Relaxed structures: amorphous SiO2/HfO2 with an oxide layer of 75% Gd and 25% Ta

Each slab has the added oxide between SiO2 below and HfO2 above. Learned potentials melted, quenched and relaxed it. DFT then relaxed only its middle, for up to 12 steps.

A slab (Gd6Hf24O110Si24Ta2), relaxed in r2SCAN:
166
Lattice="10.5 0 0 0 10.5 0 0 0 29" pbc="T T F"
O 7.79 6.24 5.163
O 4.939 6.402 5.215
O 10.41 6.859 5.153
O 6.233 4.165 5.388
O 9.533 4.225 5.493
O 2.525 7.428 5.538
O 0.733 9.463 5.524
O 2.498 0.951 5.703
Si 6.339 5.727 5.718
Si 9.263 5.832 5.745
O 10.414 1.648 5.809
O 7.831 2.153 5.785
O 5.089 1.95 5.947
Si 0.988 7.881 5.873
Si 1.001 0.464 6.151
Si 9.294 2.764 6.219
Si 6.422 2.822 6.255
Si 3.802 6.824 6.33
Si 3.625 1.691 6.614
O 2.949 3.075 7.101
O 6.349 5.993 7.325
O 4.55 7.909 7.295
O 3.467 5.588 7.363
O 9.305 6.053 7.37
O 0.857 7.606 7.476
O 1.061 4.887 7.712
O 0.977 0.293 7.757
O 3.947 0.714 7.848
O 9.174 3.035 7.842
O 6.599 3.22 7.842
O 7.126 8.416 7.8
Si 2.572 4.368 7.975
Si 5.906 7.375 8.03
Si 0.24 6.236 8.105
O 9.079 9.995 8.488
O 6.504 0.295 8.593
Si 7.905 3.385 8.82
Si 7.565 9.588 8.819
Si 0.046 0.018 9.06
Si 4.915 0.321 9.065
O 7.73 4.902 9.327
O 2.846 4.118 9.545
O 5.857 6.881 9.602
O 0.204 6.399 9.684
O 3.972 9.587 9.714
O 1.1 9.619 9.974
O 10.224 1.243 10.126
Si 6.471 5.485 10.148
O 7.911 2.493 10.165
O 5.092 1.305 10.364
O 7.477 9.184 10.362
O 5.286 4.393 10.455
Si 2.596 9.685 10.676
Si 3.672 4.639 10.845
Si 9.136 1.911 11.122
O 3.407 6.158 11.249
O 2.908 0.566 11.517
O 7.126 5.494 11.639
Gd 0.875 6.937 11.595
Si 4.517 0.719 11.764
O 2.539 8.509 11.764
O 9.496 3.263 11.976
O 3.377 3.696 12.143
O 8.328 1.018 12.168
O 9.11 7.439 12.232
O 5.13 9.809 12.417
Gd 6.807 3.179 12.547
Gd 7.776 9.361 12.467
Si 7.929 6.441 12.733
O 0.643 5.173 12.772
O 5.132 1.676 12.922
Gd 4.289 7.623 12.921
O 6.692 7.4 13.191
Si 9.971 4.236 13.257
O 8.606 5.193 13.56
Si 3.64 4.095 13.716
O 5.291 4.188 13.859
O 3.121 5.668 13.927
Hf 5.118 0.275 14.508
O 7.126 10.23 14.535
O 7.489 2.965 14.6
O 10.174 3.327 14.56
O 2.036 7.751 14.607
O 3.202 0.409 14.865
O 3.021 3.283 14.905
O 4.599 8.719 14.945
O 9.624 8.948 15.022
Si 2.319 6.26 15.271
O 5.302 1.81 15.705
Ta 6.069 3.75 15.822
O 0.843 5.856 15.93
Hf 2.604 9.295 15.859
Hf 8.982 2.608 15.976
O 6.234 5.562 15.973
Ta 8.057 9.581 16.078
O 7.811 7.69 16.175
Hf 10.061 7.476 16.315
O 3.46 6.222 16.415
O 9.238 0.72 16.522
Gd 3.283 2.089 16.743
Gd 5.495 7.541 16.732
O 1.798 0.449 16.958
O 7.339 3.104 17.133
O 1.098 8.464 17.07
O 6.491 9.719 17.299
O 4.902 3.783 17.415
O 3.672 8.935 17.436
O 9.833 3.456 17.525
O 2.228 3.866 17.687
O 9.229 9.019 17.706
Hf 0.253 10.378 17.967
Hf 0.616 4.916 18.144
O 9.701 6.503 18.137
Hf 3.658 5.15 18.352
O 4.911 1.377 18.631
O 4.554 6.913 18.761
O 2.004 6.274 18.887
Hf 2.977 8.109 19.146
O 10.457 1.22 19.244
Hf 5.995 2.992 19.19
Hf 6.056 10.365 19.209
O 7.42 1.419 19.406
Hf 9.199 2.694 19.459
Hf 9.32 8.002 19.463
O 0.587 9.021 19.626
O 7.657 4.022 19.813
O 0.25 4.093 19.838
O 4.414 4.122 19.849
O 7.698 9.105 19.82
O 4.304 9.431 19.88
O 2.432 2.743 21.477
O 5.93 2.742 21.477
O 9.431 2.743 21.479
O 2.429 7.993 21.479
O 5.931 7.993 21.481
O 9.431 7.993 21.481
O 2.432 0.018 21.673
O 5.934 0.017 21.673
O 9.431 0.017 21.678
O 2.434 5.268 21.671
O 5.93 5.267 21.674
O 9.432 5.266 21.677
Hf 0.683 4.154 21.961
Hf 4.182 4.153 21.962
Hf 7.68 4.154 21.962
Hf 0.682 9.403 21.965
Hf 4.181 9.405 21.962
Hf 7.681 9.403 21.967
Hf 2.433 1.49 23.06
Hf 5.932 1.488 23.061
Hf 9.431 1.489 23.062
Hf 2.433 6.738 23.061
Hf 5.931 6.738 23.063
Hf 9.432 6.738 23.063
O 0.682 2.78 23.431
O 4.181 2.782 23.434
O 7.678 2.781 23.433
O 0.682 8.028 23.435
O 4.178 8.032 23.432
O 7.681 8.031 23.438
O 0.682 0.341 23.488
O 4.183 0.342 23.487
O 7.681 0.341 23.492
O 0.685 5.589 23.486
O 4.182 5.591 23.489
O 7.68 5.592 23.487

A slab (Gd6Hf24O110Si24Ta2), relaxed in r2SCAN:
166
Lattice="10.5 0 0 0 10.5 0 0 0 29" pbc="T T F"
O 7.074 5.351 5.103
O 8.519 3.264 5.174
O 4.987 6.878 5.263
O 9.658 9.838 5.294
O 0.181 1.954 5.442
O 5.812 2.971 5.541
O 0.359 4.674 5.454
O 2.232 6.563 5.532
O 10.15 7.222 5.465
O 7.643 7.976 5.543
O 3.707 4.437 5.577
Si 7.146 3.866 5.771
Si 6.57 6.749 5.753
Si 9.993 3.36 5.865
Si 3.713 6.039 5.925
Si 0.732 6.16 6.034
Si 9.18 8.419 5.97
Si 0.029 0.477 6.094
O 3.584 1.677 6.186
Si 4.358 3.107 6.274
O 1.559 10.446 6.302
Si 2.772 0.63 7.144
O 6.54 6.491 7.341
O 7.267 3.893 7.396
O 9.779 0.637 7.538
O 9.819 3.483 7.476
O 3.912 6.239 7.529
O 9.44 8.628 7.589
O 0.684 6.24 7.664
O 3.672 9.899 7.746
O 4.418 3.445 7.845
O 2.139 1.494 8.372
Si 8.556 4.02 8.351
Si 5.299 6.483 8.353
Si 9.726 9.904 8.614
O 8.817 5.601 8.674
Si 10.311 6.123 9.027
O 5.25 7.957 8.963
Si 4.099 9.099 9.113
O 5.556 5.193 9.313
Si 4.791 3.728 9.412
O 0.563 10.101 9.481
O 8.47 10.221 9.576
O 2.841 8.342 9.739
Si 1.438 0.962 9.75
O 8.749 3.31 9.822
O 5.456 2.285 9.894
O 0.477 4.913 9.949
O 10.254 7.423 10.042
O 4.914 10.18 9.996
O 0.606 2.238 10.302
Si 10.257 3.558 10.502
O 3.738 4.015 10.624
O 2.487 0.472 10.824
Si 5.306 0.964 10.839
Si 8.234 10.383 11.174
O 6.833 0.704 11.404
Gd 2.356 7.426 11.543
Si 9.63 7.78 11.563
O 8.363 8.812 11.662
O 6.114 4.206 11.858
Si 4.532 4.552 12.039
O 9.203 0.824 12.053
O 9.898 3.825 12.072
O 9.134 6.345 12.095
O 4.425 1.021 12.227
O 4.044 6.117 12.152
Si 2.988 0.156 12.368
O 0.34 8.424 12.415
Gd 7.649 2.88 12.467
O 3.306 9.057 12.616
Si 9.642 5.159 13.072
O 1.807 0.647 13.325
O 4.091 3.615 13.29
O 0.503 5.607 13.76
Gd 10.319 10.388 13.792
O 8.417 4.585 13.926
Gd 4.409 7.292 14.237
O 6.845 2.179 14.383
O 5.947 5.935 14.545
O 2.926 5.879 14.574
Hf 4.765 2.493 14.728
O 4.778 0.368 14.914
O 10.047 1.987 14.877
Si 1.456 5.656 15.133
O 2.908 2.193 15.427
O 8.576 7.062 15.483
O 8.654 10.188 15.55
Hf 7.423 5.445 15.611
O 1.042 10.44 15.845
Ta 1.175 1.867 15.883
O 1.12 7.059 15.92
O 3.527 8.594 15.896
Hf 8.036 1.605 16.011
O 1.174 4.256 15.965
O 5.245 3.586 16.259
O 8.183 3.726 16.436
O 6.244 8.613 16.452
Ta 4.867 9.941 16.473
Hf 8.317 8.552 16.652
Hf 1.655 8.725 16.831
O 6.337 0.769 17.031
O 3.387 0.008 17.632
O 10.193 8.582 17.58
O 6.719 5.705 17.658
O 1.105 2.014 17.757
O 8.729 1.759 17.884
O 3.37 5.587 17.889
O 9.979 5.633 17.88
Hf 4.988 4.302 18.072
Gd 1.469 4.323 18.203
Hf 8.48 4.157 18.406
O 3.565 2.992 18.711
O 8.116 8.016 18.692
O 1.852 8.053 18.689
O 6.651 3.393 18.914
Hf 10.162 7.078 19.123
O 4.958 7.994 19.089
Gd 6.786 1.254 19.227
Hf 3.179 1.152 19.29
O 10.074 3.403 19.334
Hf 10.167 1.444 19.379
Hf 3.325 6.891 19.411
Hf 6.601 6.923 19.384
O 4.867 0.412 19.905
O 1.389 0.469 19.88
O 5.015 5.531 19.879
O 8.386 5.693 19.875
O 1.394 5.814 19.874
O 8.624 0.329 19.952
O 3.19 1.639 21.519
O 6.695 1.636 21.519
O 10.193 1.639 21.522
O 3.19 6.89 21.521
O 6.695 6.887 21.516
O 10.196 6.888 21.516
O 3.193 4.361 21.716
O 6.693 4.359 21.709
O 10.194 4.359 21.718
O 3.192 9.612 21.718
O 6.694 9.608 21.712
O 10.192 9.611 21.713
Hf 1.441 0.226 22.005
Hf 4.944 0.224 22.001
Hf 8.443 0.226 22.003
Hf 1.444 5.476 22.005
Hf 4.943 5.475 22
Hf 8.444 5.474 21.999
Hf 3.193 2.888 23.105
Hf 6.693 2.889 23.102
Hf 10.193 2.888 23.108
Hf 3.192 8.139 23.106
Hf 6.694 8.137 23.102
Hf 10.192 8.137 23.102
O 1.443 1.594 23.48
O 4.942 1.592 23.474
O 8.444 1.593 23.478
O 1.444 4.036 23.532
O 4.944 4.034 23.527
O 8.439 4.036 23.529
O 1.441 6.843 23.479
O 4.945 6.841 23.475
O 8.444 6.843 23.472
O 1.44 9.286 23.53
O 4.944 9.283 23.529
O 8.442 9.285 23.529

A slab (Gd6Hf24O110Si24Ta2), relaxed in r2SCAN:
166
Lattice="10.5 0 0 0 10.5 0 0 0 29" pbc="T T F"
O 1.726 0.815 5.057
O 8.563 4.352 5.111
O 8.873 7.211 5.19
O 9.904 9.843 5.178
O 4.494 1.259 5.256
O 7.326 1.817 5.381
O 9.898 2.016 5.415
O 2.766 3.223 5.438
Si 0.227 0.651 5.719
Si 2.967 1.622 5.749
O 5.592 3.574 5.662
O 6.58 5.995 5.719
Si 8.563 2.838 5.796
Si 8.208 5.837 5.767
Si 5.797 2.002 5.924
O 1.761 5.754 5.943
Si 9.53 8.482 6.006
Si 2.728 4.519 6.392
Si 5.654 4.928 6.528
O 0.451 7.987 6.56
O 4.114 5.325 6.653
Si 1.43 6.865 7.094
O 8.553 8.902 7.219
O 0.432 0.506 7.335
O 2.876 1.287 7.343
O 8.64 5.703 7.337
O 8.455 3.114 7.41
O 5.712 1.647 7.495
O 2.737 7.598 7.724
O 2.188 3.916 7.807
O 6.353 4.644 7.974
Si 7.969 4.474 8.184
Si 1.719 0.686 8.318
O 0.811 6.047 8.346
O 6.681 10.021 8.637
Si 8.082 9.222 8.716
O 2.415 9.839 8.849
Si 6.16 1.016 8.866
Si 1.448 4.729 9.086
Si 2.843 8.316 9.191
O 9.365 10.105 9.374
O 1.627 1.563 9.705
O 7.39 1.756 9.658
O 4.901 1.154 9.838
O 8.193 4.616 9.752
O 0.168 3.996 9.853
O 4.21 7.867 9.859
O 2.511 5.094 10.194
O 8.02 8.344 10.16
O 1.633 7.967 10.298
O 5.056 3.754 10.731
Si 9.372 4.22 10.799
Gd 4.349 5.864 10.832
Si 9.03 9.513 10.852
Si 4.922 2.236 11.063
Si 7.695 1.628 11.243
Si 2.035 1.301 11.26
O 8.772 2.815 11.571
O 8.339 0.201 11.703
Si 1.277 8.713 11.667
O 1.73 10.268 11.669
O 3.573 1.647 11.821
O 10.091 8.721 11.789
O 6.244 1.739 12.017
O 9.372 5.22 12.052
O 1.169 2.291 12.174
O 1.904 7.978 12.937
O 4.563 6.045 12.977
Gd 8.258 7.09 12.959
O 6.414 8.288 13.075
Si 1.2 2.44 13.803
O 5 3.351 13.905
Gd 9.002 3.622 13.941
O 7.267 5.358 13.994
O 0.959 4.005 14.136
Gd 4.538 1.265 14.2
O 10.327 1.766 14.352
Ta 5.235 5.094 14.421
Si 2.26 8.29 14.514
Si 5.621 8.541 14.465
O 3.895 8.736 14.504
O 2.412 1.711 14.597
O 9.121 7.332 14.921
O 6.135 10.07 14.967
O 1.204 9.407 15.065
O 1.655 7.075 15.419
O 6.03 7.303 15.438
O 7.97 2.305 15.521
O 3.74 5.375 15.662
O 9.322 4.718 15.79
Gd 1.519 4.91 16.072
Hf 7.727 6.155 16.076
Gd 0.602 0.663 16.212
O 6.116 4.814 16.241
O 5.147 1.566 16.259
Ta 7.2 0.6 16.42
O 8.895 10.316 16.358
Hf 10.388 7.969 16.543
Hf 8.793 3.322 17.204
O 2.467 0.615 17.449
O 2.943 3.601 17.362
O 8.457 7.468 17.403
O 0.215 2.741 17.534
Hf 4.523 5.006 17.546
O 0.558 6.364 17.583
Hf 3.95 1.928 17.752
O 0.735 9.27 17.833
O 6.451 10.088 17.845
O 7.375 2.008 17.861
O 7.965 4.991 17.919
O 5.704 6.451 18.436
O 5.197 3.41 18.632
O 3.237 6.002 18.916
Hf 7.751 6.571 19.228
Hf 2.241 10.002 19.16
O 4.099 0.758 19.397
O 8.997 3.116 19.418
O 4.043 8.803 19.363
Hf 6.923 3.005 19.617
Hf 0.88 6.535 19.565
Hf 0.406 2.874 19.654
O 9.53 6.978 19.73
Hf 5.705 10.041 19.665
Hf 4.569 7.011 19.932
O 1.407 1.166 20.063
O 1.235 4.606 20.118
O 6.576 8.139 20.174
O 1.715 8.226 20.199
O 6.784 1.145 20.279
O 6.989 4.909 20.295
O 0.244 2.968 21.841
O 5.494 2.968 21.847
O 0.242 6.469 21.842
O 5.491 6.47 21.847
O 0.241 9.967 21.842
O 5.49 9.969 21.848
O 2.772 2.969 22.041
O 8.021 2.969 22.044
O 2.77 6.468 22.041
O 8.019 6.472 22.045
O 2.769 9.969 22.042
O 8.018 9.97 22.045
Hf 1.658 1.219 22.325
Hf 6.908 1.22 22.333
Hf 1.659 4.717 22.326
Hf 6.909 4.72 22.331
Hf 1.657 8.218 22.326
Hf 6.906 8.22 22.334
Hf 4.244 2.967 23.431
Hf 9.496 2.969 23.429
Hf 4.242 6.467 23.431
Hf 9.495 6.469 23.429
Hf 4.241 9.968 23.432
Hf 9.495 9.969 23.429
O 0.29 1.22 23.797
O 5.538 1.218 23.804
O 0.29 4.717 23.797
O 5.539 4.718 23.801
O 0.29 8.219 23.799
O 5.538 8.219 23.806
O 3.097 1.22 23.854
O 8.349 1.22 23.857
O 3.098 4.719 23.855
O 8.351 4.721 23.857
O 3.097 8.219 23.853
O 8.35 8.221 23.858

A slab (Gd6Hf24O110Si24Ta2), relaxed in r2SCAN:
166
Lattice="10.5 0 0 0 10.5 0 0 0 29" pbc="T T F"
O 9.453 1.031 5.121
O 2.692 1.472 5.133
O 0.976 9.902 5.113
O 9.105 8.671 5.32
O 3.424 9.337 5.306
O 3.265 4.152 5.356
O 4.354 6.725 5.379
O 8.498 3.562 5.502
Si 9.963 10.041 5.632
Si 2.359 10.477 5.728
O 0.69 3.065 5.751
O 5.934 4.643 5.791
O 8.193 6.123 5.846
Si 9.647 2.476 5.916
Si 2.338 2.895 5.883
Si 4.397 5.188 5.994
Si 4.208 8.184 6.126
Si 7.524 4.675 6.231
O 5.645 8.907 6.404
Si 8.807 7.499 6.453
O 10.143 7.243 7.316
O 9.979 10.101 7.254
O 2.252 0.192 7.36
O 2.799 2.696 7.44
O 9.347 2.107 7.479
O 3.351 7.867 7.479
O 7.481 0.161 7.606
O 3.961 5.355 7.562
O 7.769 8.031 7.56
Si 6.704 9.219 7.59
O 7.533 4.379 7.817
Si 9.003 0.622 8.036
Si 2.952 1.328 8.305
Si 3.072 6.487 8.315
O 1.5 6.109 8.448
O 4.458 0.77 8.568
Si 0.373 7.247 8.772
O 5.857 9.026 8.942
Si 7.603 3.952 9.376
O 1.26 8.44 9.542
O 2.116 1.558 9.627
O 7.466 2.351 9.644
O 8.966 0.353 9.655
Si 5.024 10.206 9.652
O 9.076 4.45 9.867
O 3.414 6.958 9.869
O 9.674 7.012 9.854
O 6.471 4.651 10.322
O 3.688 9.568 10.252
Si 2.682 8.316 10.438
Si 7.715 1.04 10.56
O 6.217 0.289 10.65
Si 9.382 5.731 10.819
Si 2.133 1.867 11.205
O 1.882 3.453 11.439
O 0.292 5.541 11.563
O 3.686 1.571 11.685
O 8.118 5.941 11.818
O 1.022 0.963 11.885
Si 6.949 4.747 11.918
O 8.3 0.703 12.039
O 2.209 8.49 11.989
Gd 10.252 9.796 12.182
O 7.687 3.368 12.262
Si 1.077 4.425 12.427
O 4.519 9.001 12.9
O 5.805 5.056 13.014
Gd 6.538 9.652 13.071
Si 4.245 1.45 13.196
O 8.557 8.444 13.239
O 0.017 3.647 13.408
Si 2.965 9.151 13.444
O 5.788 1.147 13.478
O 1.945 5.179 13.574
Gd 8.736 2.385 13.837
O 1.22 9.318 13.886
O 3.231 0.347 13.966
O 3.933 2.835 14.028
O 9.834 0.422 14.275
Hf 5.212 4.23 14.752
O 3.172 8.278 14.894
O 7.191 3.742 15.103
Hf 0.829 4.736 15.146
O 9.462 5.93 15.084
Hf 8.408 7.869 15.079
Si 0.321 9.942 15.107
O 6.974 9.283 15.293
O 4.362 5.746 15.712
O 9.671 3.402 15.937
O 9.94 8.795 15.862
Gd 3.156 1.631 15.966
O 1.788 3.235 15.961
O 7.131 6.393 16.04
O 1.296 0.068 16.225
Ta 8.369 4.817 16.233
O 1.588 6.245 16.288
Ta 3.309 7.22 16.374
O 4.982 2.994 16.471
O 4.922 8.063 17.22
Gd 6.409 9.89 17.376
O 9.529 5.332 17.764
O 2.178 8.122 17.787
O 7.444 1.411 17.862
Gd 0.603 2.818 17.94
O 7.093 4.548 17.889
Hf 6.131 6.542 17.913
O 2.271 1.327 18
O 7.517 8.115 17.958
Hf 5.911 2.712 18.216
O 4.881 0.845 18.332
O 1.644 4.732 18.299
Hf 1.165 9.92 18.255
O 4.421 5.765 18.511
Hf 0.789 6.583 18.502
O 10.143 0.719 18.605
O 10.304 8.499 18.739
O 4.456 3.136 19.496
O 9.605 3.131 19.518
Hf 8.533 1.348 19.578
Hf 3.108 4.744 19.616
Hf 8.52 4.771 19.589
Hf 3.344 1.368 19.661
Hf 8.583 8.103 19.651
O 9.738 6.381 19.937
O 7.126 6.466 19.874
O 7.156 2.972 20.03
O 7.644 9.981 19.96
O 2.102 10.205 19.99
O 2.022 2.911 20.093
O 1.982 6.425 20.083
O 3.205 1.249 21.706
O 8.456 1.249 21.708
O 3.205 4.743 21.704
O 8.454 4.745 21.709
O 3.203 8.248 21.702
O 8.452 8.247 21.707
O 5.927 1.244 21.896
O 0.677 1.252 21.903
O 0.675 4.747 21.9
O 5.926 4.741 21.901
O 0.675 8.248 21.902
O 5.925 8.243 21.898
Hf 1.794 3 22.191
Hf 7.045 2.993 22.189
Hf 1.789 6.497 22.186
Hf 7.04 6.493 22.19
Hf 1.791 9.999 22.188
Hf 7.042 9.995 22.189
Hf 4.459 1.243 23.29
Hf 9.708 1.248 23.293
Hf 4.456 4.741 23.29
Hf 9.707 4.746 23.293
Hf 4.454 8.242 23.287
Hf 9.704 8.246 23.292
O 0.356 2.999 23.719
O 3.164 2.997 23.666
O 5.606 2.99 23.715
O 8.413 2.997 23.666
O 0.352 6.496 23.715
O 3.16 6.498 23.657
O 5.601 6.491 23.714
O 8.409 6.5 23.665
O 0.352 9.998 23.714
O 3.161 9.994 23.661
O 5.603 9.993 23.711
O 8.41 9.997 23.664

A slab (Gd6Hf24O110Si24Ta2), relaxed in r2SCAN:
166
Lattice="10.5 0 0 0 10.5 0 0 0 30" pbc="T T F"
O 9.097 1.572 5.5
O 8.231 4.339 5.588
O 7.171 6.848 5.59
O 8.261 9.441 5.646
O 0.413 10.182 5.889
Si 9.341 0.075 6.151
O 3.192 10.084 6.241
Si 8.939 3.014 6.292
O 5.529 4.785 6.26
Si 7.1 5.345 6.27
Si 7.196 8.347 6.278
O 5.653 8.899 6.295
O 5.599 0.946 6.474
O 2.897 3.779 6.713
O 10.487 3.394 6.803
Si 4.717 10.113 6.861
Si 1.708 10.411 6.873
O 1.726 1.472 7.311
O 7.702 2.66 7.315
Si 4.393 4.19 7.319
Si 1.526 3.075 7.377
Si 6.295 1.896 7.612
O 9.164 0.213 7.769
O 7.541 5.536 7.83
O 7.702 8.119 7.807
O 5.116 2.912 8.014
O 1.435 9.415 8.129
O 4.487 10.1 8.47
O 4.138 5.215 8.552
O 6.744 0.899 8.804
Si 7.386 6.855 8.774
O 1.603 3.578 8.91
Si 8.28 0.438 9.089
O 5.848 6.997 9.273
O 3.627 7.766 9.603
Si 4.436 6.352 9.653
O 9.051 1.701 9.822
O 9.818 4.588 9.803
Si 4.138 9.317 9.85
Si 1.297 9.434 9.78
Si 0.814 4.071 10.179
O 8.155 6.533 10.158
O 0.72 7.964 10.228
O 7.963 9.892 10.325
O 0.348 0.082 10.399
O 2.729 9.873 10.442
O 1.592 5.379 10.734
O 5.364 9.653 10.849
Si 8.932 5.341 10.928
Si 10.18 1.457 10.981
O 0.669 2.763 11.117
O 4.332 5.703 11.098
Si 0.954 6.76 11.321
Si 6.753 10.327 11.381
O 6.65 1.489 11.56
O 8.165 4.131 11.775
O 9.982 6.183 11.902
O 5.595 3.734 12.177
Si 7.002 2.959 12.295
O 9.549 1.356 12.445
O 1.987 7.353 12.388
Si 4.86 5.157 12.532
O 7.059 9.789 12.89
O 5.835 6.227 13.178
O 3.89 9.916 13.375
O 3.619 4.823 13.521
Ta 2.395 8.827 13.561
O 0.768 9.673 13.589
O 7.415 2.587 13.801
Gd 9.119 10.197 13.861
Gd 9.654 3.473 14.097
O 1.304 3.669 14.081
Gd 5.387 0.785 14.215
O 3.799 2.353 14.53
Si 2.862 3.744 14.472
Gd 7.121 7.102 14.623
O 8.4 5.377 14.875
O 2.731 7.922 15.096
O 9.71 1.303 15.236
O 8.898 8.342 15.306
O 7.29 0.509 15.578
O 1.716 1.255 15.98
O 2.997 4.047 16.108
O 4.631 0.4 16.29
Si 0.281 0.75 16.389
O 9.283 3.434 16.367
O 0.276 9.661 16.381
Hf 3.384 2.027 16.644
O 6.59 6.513 16.62
O 0.429 6.989 16.635
Si 9.943 8.281 16.557
Ta 8.096 1.787 16.667
Hf 8.016 4.997 16.816
O 6.818 3.282 16.919
Gd 2.801 6.796 16.907
O 9.912 1.34 17.666
O 4.499 8.309 17.671
O 9.349 8.251 18.099
Hf 5.405 10.185 18.068
O 7.333 1.103 18.287
O 4.706 1.876 18.323
O 2.186 2.045 18.318
O 9.469 5.316 18.298
O 4.436 5.216 18.398
O 1.835 8.21 18.431
Gd 0.433 3.421 18.482
O 1.693 5.362 18.493
O 6.782 8.766 18.577
O 6.97 5.164 18.665
Hf 5.731 6.963 18.673
Hf 5.596 3.587 18.911
Hf 0.303 6.896 18.867
O 4.135 10.277 19.583
O 9.252 3.228 19.878
Hf 3.054 1.634 20.042
O 4.118 7.052 20.032
Hf 2.859 8.716 20.039
Hf 8.227 8.711 20.024
Hf 8.316 1.36 20.14
Hf 8.336 5.117 20.124
Hf 3.006 5.208 20.064
O 9.421 10.294 20.105
O 4.136 3.466 20.275
O 9.386 6.913 20.324
O 1.629 3.441 20.476
O 6.827 3.372 20.483
O 6.857 6.91 20.458
O 1.842 10.474 20.544
O 1.592 6.886 20.564
O 6.899 10.424 20.576
O 2.792 1.657 22.15
O 8.043 1.665 22.157
O 2.794 5.161 22.151
O 8.044 5.155 22.157
O 2.793 8.659 22.155
O 8.043 8.659 22.156
O 0.265 1.659 22.346
O 5.516 1.661 22.346
O 0.266 5.161 22.348
O 5.516 5.159 22.349
O 0.265 8.66 22.349
O 5.517 8.659 22.35
Hf 1.38 3.41 22.632
Hf 6.633 3.41 22.642
Hf 1.381 6.911 22.637
Hf 6.63 6.909 22.639
Hf 1.381 10.41 22.636
Hf 6.63 10.411 22.637
Hf 4.044 1.658 23.735
Hf 9.296 1.659 23.74
Hf 4.044 5.157 23.738
Hf 9.296 5.158 23.741
Hf 4.045 8.658 23.739
Hf 9.295 8.659 23.74
O 2.75 3.41 24.105
O 8.001 3.413 24.119
O 2.75 6.91 24.112
O 8.001 6.911 24.112
O 2.75 10.414 24.11
O 8.001 10.413 24.11
O 5.191 3.407 24.164
O 10.444 3.408 24.161
O 5.192 6.908 24.164
O 10.442 6.909 24.163
O 5.191 10.409 24.161
O 10.442 10.41 24.163
